Relaxed structures from a DFT study of interstitial B at the Frank partial of interstitial type in Si (Fd-3m)

They can include metastable forms and reference structures, such as a clean host or a free molecule. Learned potentials proposed many of the starting structures, and made any amorphous part.

The defect in the dipole's cell (BSi624, charge +1), relaxed in r2SCAN:
625
Lattice="20.0514 -20.3168 -0.0005 20.2121 20.3168 -0.0013 0 0 15.3992" pbc="T T T"
Si 25.355 -12.395 0.021
Si 18.651 -9.755 0.021
Si 14.121 -9.158 0.007
Si 20.901 -9.004 0.038
Si 14.141 -6.766 0.043
Si 27.871 0.551 0.004
Si 23.333 5.917 0.046
Si 25.564 6.801 0.016
Si 18.8 9.017 0.032
Si 21.047 9.772 0.01
Si 14.334 12.388 0.022
Si 25.369 -10.051 0.054
Si 27.658 -9.53 0.095
Si 27.651 -7.148 0.105
Si 20.935 -6.649 0.073
Si 29.917 -6.566 0.108
Si 23.218 -5.957 0.09
Si 16.376 -5.894 0.064
Si 29.926 -4.166 0.142
Si 23.284 -3.573 0.125
Si 16.393 -3.515 0.111
Si 25.583 -2.855 0.146
Si 11.804 -2.811 0.119
Si 18.673 -2.735 0.117
Si 21.047 2.752 0.105
Si 23.324 3.536 0.086
Si 16.456 3.599 0.127
Si 16.498 5.974 0.09
Si 9.775 6.557 0.126
Si 18.777 6.666 0.066
Si 12.042 7.133 0.111
Si 12.037 9.515 0.093
Si 14.324 10.044 0.055
Si 18.729 -0.364 0.175
Si 25.648 -0.407 0.222
Si 21.01 0.379 0.165
Si 14.169 2.891 0.159
Si 9.757 4.159 0.173
Si 14.181 0.471 0.271
Si 11.918 -0.295 0.424
B 29.599 0.358 1.024
Si 8.295 -1.339 1.475
Si 6.007 -1.135 1.603
Si 33.393 1.149 1.645
Si 33.639 -1.112 1.666
Si 5.945 1.127 1.665
Si 22.074 18.352 1.741
Si 19.711 -19.146 1.771
Si 6.383 -4.763 1.842
Si 8.503 -3.634 1.841
Si 35.768 -1.93 1.759
Si 3.832 1.958 1.751
Si 37.767 1.974 1.762
Si 22.124 16.01 1.838
Si 19.925 19.159 1.765
Si 24.112 -16.059 1.878
Si 17.549 -15.998 1.853
Si 19.745 -15.203 1.867
Si 26.439 -13.251 1.945
Si 13.083 -13.177 1.88
Si 19.749 -12.871 1.905
Si 15.266 -12.217 1.899
Si 21.985 -12.141 1.923
Si 15.28 -9.861 1.93
Si 10.812 -9.569 1.894
Si 17.508 -9.009 1.949
Si 10.861 -7.188 1.89
Si 33.324 -4.756 1.915
Si 35.61 -4.244 1.877
Si 31.071 1.408 1.912
Si 31.182 3.735 1.906
Si 6.358 4.74 1.902
Si 33.309 4.817 1.863
Si 26.727 6.051 1.941
Si 28.844 7.219 1.891
Si 22.196 9.033 1.936
Si 28.891 9.6 1.892
Si 24.422 9.896 1.914
Si 17.705 12.149 1.919
Si 24.429 12.252 1.883
Si 19.937 12.884 1.896
Si 26.612 13.228 1.865
Si 19.929 15.216 1.859
Si 28.738 -10.446 2.024
Si 22.013 -9.805 1.959
Si 24.29 -9.177 1.98
Si 30.998 -7.503 2.026
Si 24.322 -6.812 2.01
Si 17.529 -6.648 1.985
Si 26.605 -6.191 2.032
Si 12.984 -6.027 1.971
Si 19.793 -5.874 2
Si 12.974 -3.592 2.033
Si 19.832 -3.511 2.035
Si 22.124 -2.78 2.046
Si 15.236 -2.735 2.043
Si 24.489 2.756 2.013
Si 19.892 3.528 2.027
Si 26.746 3.612 1.966
Si 19.921 5.892 1.992
Si 13.109 6.201 2.039
Si 22.182 6.671 1.969
Si 15.39 6.819 2.012
Si 8.694 7.49 2.037
Si 15.412 9.181 1.981
Si 17.686 9.814 1.955
Si 10.956 10.434 2.02
Si 13.253 13.237 1.952
Si 26.668 -3.78 2.066
Si 22.174 -0.404 2.086
Si 17.584 0.421 2.107
Si 24.457 0.359 2.118
Si 17.603 2.796 2.053
Si 10.791 3.154 2.132
Si 13.072 3.795 2.074
Si 28.973 -3.2 2.156
Si 15.314 -0.34 2.167
Si 10.875 0.717 2.424
Si 29.235 -0.821 2.573
Si 8.82 -0.066 3.337
Si 5.025 -1.923 3.549
Si 34.544 1.914 3.544
Si 7.143 1.597 3.586
Si 20.736 -18.342 3.695
Si 32.668 -1.619 3.702
Si 2.869 -1.156 3.655
Si 36.805 -1.143 3.681
Si 2.826 1.157 3.674
Si 36.726 1.173 3.663
Si 18.899 18.358 3.687
Si 20.823 -15.999 3.787
Si 23.042 -15.261 3.805
Si 16.454 -15.235 3.785
Si 16.425 -12.909 3.819
Si 23.075 -12.947 3.844
Si 18.639 -12.099 3.833
Si 11.959 -10.218 3.825
Si 9.71 -6.537 3.804
Si 5.178 -4.213 3.756
Si 9.73 -4.145 3.788
Si 31.053 0.041 3.794
Si 7.439 3.882 3.823
Si 29.951 4.217 3.83
Si 34.497 4.217 3.772
Si 29.979 6.599 3.83
Si 32.123 7.734 3.812
Si 25.581 9.185 3.839
Si 27.74 10.257 3.815
Si 21.05 12.112 3.823
Si 27.786 12.622 3.794
Si 23.26 12.925 3.803
Si 16.614 12.953 3.84
Si 23.221 15.247 3.767
Si 16.637 15.27 3.801
Si 18.852 16.014 3.779
Si 25.357 -12.391 3.87
Si 25.375 -10.046 3.903
Si 18.651 -9.756 3.87
Si 27.662 -9.52 3.944
Si 14.122 -9.156 3.858
Si 20.901 -9.006 3.887
Si 14.141 -6.765 3.893
Si 20.933 -6.654 3.921
Si 23.214 -5.964 3.936
Si 16.377 -5.893 3.913
Si 32.279 -3.897 3.857
Si 27.922 2.825 3.905
Si 23.328 3.534 3.933
Si 23.335 5.914 3.895
Si 16.498 5.975 3.939
Si 18.777 6.666 3.914
Si 25.567 6.793 3.864
Si 18.8 9.017 3.881
Si 12.038 9.515 3.943
Si 21.047 9.771 3.858
Si 14.325 10.041 3.906
Si 14.339 12.384 3.875
Si 27.666 -7.135 3.956
Si 29.943 -6.588 3.986
Si 29.967 -4.205 4.041
Si 23.268 -3.587 3.967
Si 16.393 -3.514 3.96
Si 25.559 -2.878 3.987
Si 11.803 -2.812 3.968
Si 18.674 -2.735 3.963
Si 18.733 -0.364 4.019
Si 21.017 0.378 4.003
Si 21.05 2.751 3.952
Si 14.168 2.891 4.007
Si 16.456 3.599 3.975
Si 9.755 4.158 4.023
Si 9.775 6.556 3.977
Si 12.041 7.133 3.96
Si 25.599 -0.455 4.06
Si 14.178 0.471 4.118
Si 27.898 0.293 4.179
Si 11.915 -0.296 4.272
Si 8.293 -1.337 5.324
Si 6.005 -1.135 5.451
Si 5.939 1.127 5.515
Si 19.71 -19.144 5.612
Si 33.823 -1.115 5.622
Si 33.758 1.153 5.554
Si 31.493 1.387 5.618
Si 3.825 1.957 5.602
Si 37.767 1.978 5.598
Si 22.068 18.355 5.588
Si 19.916 19.16 5.612
Si 24.111 -16.06 5.726
Si 17.552 -15.996 5.703
Si 19.748 -15.204 5.717
Si 13.089 -13.195 5.731
Si 15.27 -12.223 5.749
Si 10.81 -9.564 5.747
Si 10.86 -7.184 5.74
Si 6.383 -4.762 5.691
Si 35.641 -4.264 5.74
Si 8.503 -3.633 5.69
Si 35.908 -1.967 5.652
Si 31.195 3.691 5.723
Si 33.317 4.795 5.712
Si 28.884 9.616 5.746
Si 24.429 12.252 5.73
Si 19.938 12.884 5.744
Si 26.612 13.228 5.714
Si 19.93 15.215 5.707
Si 22.122 16.014 5.685
Si 26.438 -13.252 5.793
Si 19.751 -12.871 5.754
Si 21.987 -12.143 5.772
Si 15.279 -9.866 5.78
Si 22.012 -9.806 5.809
Si 24.289 -9.179 5.829
Si 17.507 -9.012 5.798
Si 17.527 -6.651 5.834
Si 12.983 -6.026 5.821
Si 19.79 -5.877 5.848
Si 33.349 -4.757 5.774
Si 26.742 3.609 5.824
Si 6.357 4.739 5.751
Si 19.92 5.892 5.84
Si 26.72 6.051 5.793
Si 22.181 6.671 5.816
Si 28.828 7.24 5.755
Si 22.196 9.033 5.784
Si 15.412 9.18 5.831
Si 17.686 9.814 5.803
Si 24.422 9.895 5.76
Si 17.705 12.151 5.768
Si 13.265 13.236 5.806
Si 28.741 -10.445 5.872
Si 31.013 -7.521 5.891
Si 24.316 -6.815 5.859
Si 26.598 -6.198 5.881
Si 26.64 -3.787 5.91
Si 12.973 -3.591 5.882
Si 19.827 -3.513 5.883
Si 22.117 -2.784 5.892
Si 15.235 -2.735 5.891
Si 22.16 -0.407 5.932
Si 17.58 0.42 5.95
Si 17.602 2.796 5.9
Si 24.483 2.752 5.862
Si 19.89 3.528 5.873
Si 13.072 3.793 5.923
Si 13.109 6.199 5.888
Si 15.39 6.817 5.862
Si 8.693 7.491 5.886
Si 10.962 10.423 5.878
Si 28.923 -3.148 5.966
Si 15.312 -0.34 6.013
Si 24.439 0.353 5.96
Si 10.79 3.152 5.981
Si 28.85 -0.695 6.224
Si 10.874 0.716 6.274
Si 8.818 -0.066 7.187
Si 5.023 -1.921 7.397
Si 30.845 0.047 7.351
Si 7.138 1.595 7.435
Si 20.724 -18.343 7.55
Si 32.547 -1.596 7.487
Si 2.865 -1.156 7.505
Si 2.817 1.158 7.526
Si 34.703 1.953 7.488
Si 20.823 -16 7.637
Si 16.47 -15.22 7.637
Si 5.177 -4.211 7.606
Si 9.729 -4.143 7.639
Si 36.872 -1.144 7.576
Si 36.841 1.171 7.558
Si 34.516 4.245 7.632
Si 27.784 12.628 7.647
Si 23.258 12.93 7.648
Si 23.219 15.25 7.614
Si 18.866 16.006 7.637
Si 18.949 18.348 7.565
Si 23.041 -15.264 7.655
Si 16.435 -12.899 7.671
Si 23.075 -12.949 7.694
Si 25.355 -12.393 7.719
Si 18.646 -12.094 7.684
Si 11.959 -10.224 7.672
Si 18.652 -9.754 7.72
Si 14.12 -9.16 7.707
Si 20.901 -9.006 7.736
Si 14.14 -6.768 7.742
Si 9.709 -6.534 7.655
Si 32.263 -3.887 7.686
Si 7.437 3.88 7.672
Si 29.959 4.187 7.658
Si 23.329 5.915 7.744
Si 29.983 6.577 7.664
Si 25.56 6.797 7.713
Si 32.123 7.727 7.656
Si 18.799 9.017 7.729
Si 25.578 9.19 7.688
Si 21.045 9.773 7.705
Si 27.736 10.264 7.67
Si 21.049 12.113 7.671
Si 14.344 12.382 7.729
Si 16.622 12.945 7.698
Si 16.652 15.259 7.666
Si 25.373 -10.049 7.752
Si 27.66 -9.524 7.792
Si 27.658 -7.141 7.803
Si 20.928 -6.656 7.77
Si 29.927 -6.569 7.816
Si 23.207 -5.968 7.785
Si 16.374 -5.896 7.762
Si 23.251 -3.592 7.817
Si 16.389 -3.516 7.808
Si 25.537 -2.882 7.837
Si 11.804 -2.811 7.818
Si 18.668 -2.737 7.811
Si 20.995 0.378 7.846
Si 21.041 2.751 7.8
Si 27.895 2.837 7.771
Si 23.319 3.533 7.78
Si 16.455 3.598 7.823
Si 16.498 5.972 7.788
Si 9.774 6.554 7.825
Si 18.775 6.666 7.762
Si 12.043 7.126 7.812
Si 12.042 9.505 7.797
Si 14.327 10.039 7.757
Si 29.945 -4.17 7.853
Si 25.526 -0.457 7.931
Si 18.719 -0.366 7.864
Si 14.168 2.89 7.856
Si 9.754 4.157 7.872
Si 27.786 0.31 8.044
Si 14.181 0.47 7.968
Si 11.917 -0.296 8.122
Si 8.29 -1.336 9.173
Si 6.002 -1.135 9.302
Si 31.378 1.351 9.28
Si 33.727 -1.116 9.415
Si 5.934 1.127 9.367
Si 33.663 1.15 9.355
Si 19.74 -19.145 9.493
Si 6.381 -4.759 9.542
Si 8.502 -3.631 9.54
Si 35.836 -1.954 9.48
Si 3.819 1.955 9.455
Si 37.807 1.982 9.5
Si 22.13 16.009 9.54
Si 22.092 18.351 9.451
Si 19.948 19.16 9.484
Si 24.109 -16.062 9.578
Si 17.56 -15.992 9.558
Si 19.753 -15.201 9.569
Si 26.437 -13.254 9.643
Si 13.082 -13.2 9.578
Si 19.752 -12.87 9.606
Si 15.265 -12.227 9.597
Si 21.987 -12.144 9.623
Si 15.276 -9.87 9.63
Si 10.811 -9.568 9.595
Si 17.504 -9.015 9.647
Si 10.861 -7.187 9.589
Si 33.331 -4.747 9.614
Si 35.626 -4.257 9.583
Si 31.186 3.661 9.556
Si 6.356 4.737 9.6
Si 33.305 4.79 9.559
Si 26.712 6.064 9.641
Si 28.836 7.224 9.595
Si 22.192 9.036 9.632
Si 28.888 9.604 9.592
Si 24.413 9.91 9.601
Si 17.711 12.145 9.623
Si 24.424 12.263 9.576
Si 19.942 12.88 9.598
Si 13.255 13.243 9.649
Si 26.609 13.233 9.565
Si 19.938 15.211 9.564
Si 28.739 -10.448 9.72
Si 22.009 -9.809 9.658
Si 24.285 -9.184 9.678
Si 31.002 -7.513 9.724
Si 24.307 -6.821 9.707
Si 17.522 -6.654 9.684
Si 26.588 -6.206 9.728
Si 12.984 -6.028 9.671
Si 19.784 -5.881 9.698
Si 12.974 -3.592 9.733
Si 19.815 -3.518 9.733
Si 22.1 -2.788 9.742
Si 15.237 -2.736 9.743
Si 17.599 2.795 9.75
Si 24.463 2.753 9.713
Si 19.885 3.529 9.722
Si 26.719 3.625 9.678
Si 19.915 5.893 9.689
Si 13.11 6.196 9.739
Si 22.174 6.674 9.664
Si 15.392 6.815 9.712
Si 8.692 7.488 9.735
Si 15.415 9.176 9.681
Si 17.688 9.81 9.656
Si 10.957 10.426 9.719
Si 26.623 -3.799 9.752
Si 28.902 -3.159 9.793
Si 22.111 -0.411 9.782
Si 17.584 0.42 9.805
Si 24.363 0.354 9.812
Si 10.791 3.152 9.831
Si 13.073 3.791 9.774
Si 15.314 -0.341 9.865
Si 28.835 -0.711 9.994
Si 10.876 0.715 10.123
Si 8.82 -0.067 11.035
Si 30.814 0.078 11.117
Si 5.032 -1.923 11.255
Si 32.503 -1.587 11.317
Si 7.143 1.596 11.283
Si 34.588 1.929 11.325
Si 20.738 -18.342 11.425
Si 2.877 -1.157 11.368
Si 36.831 -1.146 11.401
Si 2.829 1.157 11.391
Si 36.757 1.17 11.4
Si 18.918 18.352 11.403
Si 20.823 -16 11.492
Si 23.042 -15.264 11.507
Si 16.459 -15.23 11.485
Si 16.426 -12.907 11.52
Si 23.073 -12.95 11.545
Si 18.639 -12.1 11.533
Si 11.959 -10.225 11.521
Si 9.71 -6.533 11.502
Si 5.179 -4.213 11.46
Si 9.73 -4.143 11.487
Si 32.243 -3.884 11.529
Si 7.438 3.881 11.522
Si 29.962 4.164 11.5
Si 34.503 4.228 11.476
Si 29.991 6.561 11.507
Si 25.541 6.836 11.541
Si 32.121 7.725 11.503
Si 25.569 9.216 11.526
Si 27.739 10.263 11.513
Si 21.051 12.111 11.526
Si 27.786 12.627 11.494
Si 16.616 12.949 11.544
Si 23.262 12.925 11.505
Si 23.223 15.246 11.471
Si 16.643 15.264 11.508
Si 18.857 16.009 11.483
Si 25.354 -12.396 11.569
Si 25.368 -10.053 11.601
Si 18.647 -9.759 11.569
Si 27.656 -9.531 11.641
Si 14.12 -9.16 11.557
Si 20.895 -9.012 11.586
Si 14.14 -6.768 11.593
Si 20.92 -6.662 11.62
Si 23.198 -5.977 11.635
Si 16.376 -5.896 11.614
Si 27.876 2.844 11.604
Si 23.305 3.541 11.628
Si 23.323 5.923 11.591
Si 16.499 5.973 11.64
Si 18.777 6.665 11.616
Si 18.801 9.016 11.583
Si 12.038 9.512 11.642
Si 21.047 9.771 11.559
Si 14.325 10.039 11.603
Si 14.339 12.381 11.569
Si 27.647 -7.149 11.651
Si 29.919 -6.584 11.655
Si 29.925 -4.192 11.682
Si 23.237 -3.602 11.664
Si 16.392 -3.516 11.662
Si 25.518 -2.902 11.681
Si 11.805 -2.811 11.668
Si 18.672 -2.736 11.667
Si 25.471 -0.477 11.748
Si 18.723 -0.364 11.726
Si 21 0.38 11.717
Si 21.034 2.753 11.65
Si 14.169 2.89 11.708
Si 16.457 3.598 11.676
Si 9.755 4.157 11.722
Si 9.774 6.555 11.675
Si 12.042 7.131 11.66
Si 27.705 0.29 11.75
Si 14.182 0.47 11.819
Si 11.918 -0.296 11.972
Si 8.3 -1.337 13.025
Si 6.013 -1.135 13.156
Si 33.703 -1.126 13.245
Si 5.95 1.127 13.219
Si 33.564 1.138 13.22
Si 31.253 1.29 13.163
Si 19.695 -19.146 13.339
Si 35.818 -1.948 13.318
Si 3.839 1.958 13.308
Si 37.744 1.973 13.344
Si 22.071 18.352 13.298
Si 19.92 19.159 13.326
Si 24.113 -16.058 13.429
Si 17.545 -15.999 13.408
Si 19.742 -15.207 13.42
Si 13.078 -13.21 13.425
Si 15.26 -12.23 13.446
Si 10.812 -9.563 13.441
Si 10.861 -7.184 13.438
Si 6.385 -4.763 13.393
Si 33.328 -4.759 13.447
Si 35.619 -4.254 13.426
Si 8.505 -3.633 13.39
Si 31.18 3.623 13.409
Si 33.297 4.776 13.403
Si 28.845 7.23 13.434
Si 28.892 9.608 13.438
Si 24.43 12.254 13.433
Si 19.938 12.883 13.447
Si 26.613 13.228 13.416
Si 19.931 15.215 13.412
Si 22.124 16.011 13.39
Si 26.438 -13.251 13.494
Si 19.744 -12.876 13.456
Si 21.98 -12.151 13.473
Si 15.275 -9.871 13.479
Si 22.001 -9.817 13.509
Si 24.275 -9.198 13.529
Si 17.504 -9.014 13.498
Si 17.526 -6.652 13.536
Si 12.984 -6.026 13.52
Si 26.68 3.722 13.46
Si 6.359 4.74 13.451
Si 19.919 5.892 13.542
Si 26.699 6.124 13.456
Si 22.179 6.673 13.52
Si 22.196 9.034 13.486
Si 15.412 9.181 13.531
Si 17.686 9.814 13.506
Si 24.421 9.898 13.463
Si 17.704 12.15 13.472
Si 13.254 13.234 13.49
Si 28.738 -10.446 13.571
Si 30.998 -7.506 13.574
Si 24.289 -6.84 13.558
Si 26.566 -6.242 13.581
Si 19.79 -5.876 13.551
Si 26.577 -3.848 13.602
Si 12.974 -3.591 13.583
Si 19.83 -3.512 13.589
Si 28.837 -3.234 13.608
Si 22.122 -2.779 13.602
Si 15.236 -2.735 13.593
Si 28.657 -0.821 13.611
Si 22.158 -0.401 13.647
Si 17.601 2.796 13.603
Si 24.465 2.769 13.552
Si 19.889 3.528 13.578
Si 13.073 3.794 13.624
Si 13.109 6.2 13.588
Si 15.391 6.818 13.562
Si 8.694 7.49 13.585
Si 10.957 10.431 13.569
Si 15.313 -0.34 13.718
Si 17.581 0.42 13.659
Si 24.434 0.366 13.688
Si 10.792 3.153 13.681
Si 10.879 0.717 13.973
Si 30.596 -0.242 14.815
Si 8.826 -0.068 14.888
Si 5.028 -1.923 15.1
Si 32.472 -1.645 15.123
Si 7.152 1.597 15.137
Si 2.872 -1.157 15.208
Si 36.807 -1.146 15.247
Si 2.826 1.157 15.228
Si 34.512 1.918 15.183
Si 20.734 -18.342 15.253
Si 20.822 -16 15.339
Si 16.448 -15.234 15.336
Si 5.178 -4.213 15.307
Si 9.731 -4.145 15.339
Si 36.701 1.169 15.256
Si 27.839 2.976 15.346
Si 29.973 4.183 15.347
Si 34.487 4.223 15.326
Si 27.787 12.621 15.345
Si 23.221 15.246 15.319
Si 18.85 16.011 15.331
Si 18.899 18.356 15.252
Si 23.041 -15.263 15.356
Si 16.422 -12.908 15.37
Si 23.073 -12.949 15.395
Si 18.637 -12.098 15.384
Si 11.959 -10.22 15.369
Si 9.71 -6.537 15.353
Si 32.251 -3.932 15.371
Si 7.44 3.883 15.373
Si 29.996 6.572 15.356
Si 32.123 7.732 15.35
Si 25.58 9.191 15.391
Si 27.742 10.255 15.365
Si 21.05 12.112 15.374
Si 23.261 12.925 15.354
Si 16.612 12.955 15.394
Si 16.634 15.272 15.358
